Relaxed crystal structures

Rb3Er(PO4)2 (P-3m1), relaxed in r2SCAN:
{"group": "P-3m1", "cell": {"a": 5.667, "c": 8.081}, "sites": [["Rb", "1a", 0, 0, 0], ["Rb", "2d", "1/3", "2/3", 0.2482], ["Er", "1b", 0, 0, 0.5], ["P", "2d", "1/3", "2/3", 0.7236], ["O", "2d", "1/3", "2/3", 0.9108], ["O", "6i", 0.1849, 0.8151, 0.6573]]}

Rb3Lu(PO4)2 (P-3m1), relaxed in r2SCAN:
{"group": "P-3m1", "cell": {"a": 5.652, "c": 8.088}, "sites": [["Rb", "1a", 0, 0, 0], ["Rb", "2d", "1/3", "2/3", 0.2468], ["Lu", "1b", 0, 0, 0.5], ["P", "2d", "1/3", "2/3", 0.7226], ["O", "2d", "1/3", "2/3", 0.9098], ["O", "6i", 0.1845, 0.8155, 0.6568]]}

Rb2TlLu(PO4)2 (P-3m1), relaxed in r2SCAN:
{"group": "P-3m1", "cell": {"a": 5.652, "c": 8.063}, "sites": [["Tl", "1a", 0, 0, 0], ["Rb", "2d", "1/3", "2/3", 0.2465], ["Lu", "1b", 0, 0, 0.5], ["P", "2d", "1/3", "2/3", 0.7228], ["O", "2d", "1/3", "2/3", 0.9108], ["O", "6i", 0.1846, 0.8154, 0.6568]]}

Rb2BaHfGe2O8 (P-3m1), relaxed in r2SCAN:
{"group": "P-3m1", "cell": {"a": 5.749, "c": 7.621}, "sites": [["Ba", "1a", 0, 0, 0], ["Rb", "2d", "1/3", "2/3", 0.3155], ["Hf", "1b", 0, 0, 0.5], ["Ge", "2d", "1/3", "2/3", 0.7508], ["O", "2d", "1/3", "2/3", 0.9745], ["O", "6i", 0.1665, 0.8335, 0.6649]]}

Rb2BaHfSi2O8 (P-3m1), relaxed in r2SCAN:
{"group": "P-3m1", "cell": {"a": 5.592, "c": 7.654}, "sites": [["Ba", "1a", 0, 0, 0], ["Rb", "2d", "1/3", "2/3", 0.2896], ["Hf", "1b", 0, 0, 0.5], ["Si", "2d", "1/3", "2/3", 0.7365], ["O", "2d", "1/3", "2/3", 0.9441], ["O", "6i", 0.1735, 0.8265, 0.6603]]}

Rb3NaW2O8 (P-3m1), relaxed in r2SCAN:
{"group": "P-3m1", "cell": {"a": 6.146, "c": 7.909}, "sites": [["Rb", "1a", 0, 0, 0], ["Rb", "2d", "1/3", "2/3", 0.3421], ["Na", "1b", 0, 0, 0.5], ["W", "2d", "1/3", "2/3", 0.7777], ["O", "2d", "1/3", "2/3", 1.0017], ["O", "6i", 0.1769, 0.8231, 0.6955]]}

CsRb2LuTa2O8 (P-3m1), relaxed in r2SCAN:
{"group": "P-3m1", "cell": {"a": 6.182, "c": 8.044}, "sites": [["Cs", "1a", 0, 0, 0], ["Rb", "2d", "1/3", "2/3", 0.3017], ["Lu", "1b", 0, 0, 0.5], ["Ta", "2d", "1/3", "2/3", 0.7416], ["O", "2d", "1/3", "2/3", 0.966], ["O", "6i", 0.1693, 0.8307, 0.6613]]}

CsRb2ScTa2O8 (P-3m1), relaxed in r2SCAN:
{"group": "P-3m1", "cell": {"a": 6.064, "c": 8.01}, "sites": [["Cs", "1a", 0, 0, 0], ["Rb", "2d", "1/3", "2/3", 0.2948], ["Sc", "1b", 0, 0, 0.5], ["Ta", "2d", "1/3", "2/3", 0.731], ["O", "2d", "1/3", "2/3", 0.9563], ["O", "6i", 0.1655, 0.8345, 0.6529]]}

CsRb2LiW2O8 (P-3m1), relaxed in r2SCAN:
{"group": "P-3m1", "cell": {"a": 6.099, "c": 7.928}, "sites": [["Cs", "1a", 0, 0, 0], ["Rb", "2d", "1/3", "2/3", 0.3282], ["Li", "1b", 0, 0, 0.5], ["W", "2d", "1/3", "2/3", 0.7555], ["O", "2d", "1/3", "2/3", 0.9793], ["O", "6i", 0.1752, 0.8248, 0.6753]]}

CsRb2NaW2O8 (P-3m1), relaxed in r2SCAN:
{"group": "P-3m1", "cell": {"a": 6.221, "c": 8}, "sites": [["Cs", "1a", 0, 0, 0], ["Rb", "2d", "1/3", "2/3", 0.333], ["Na", "1b", 0, 0, 0.5], ["W", "2d", "1/3", "2/3", 0.7673], ["O", "2d", "1/3", "2/3", 0.9891], ["O", "6i", 0.1787, 0.8213, 0.6869]]}
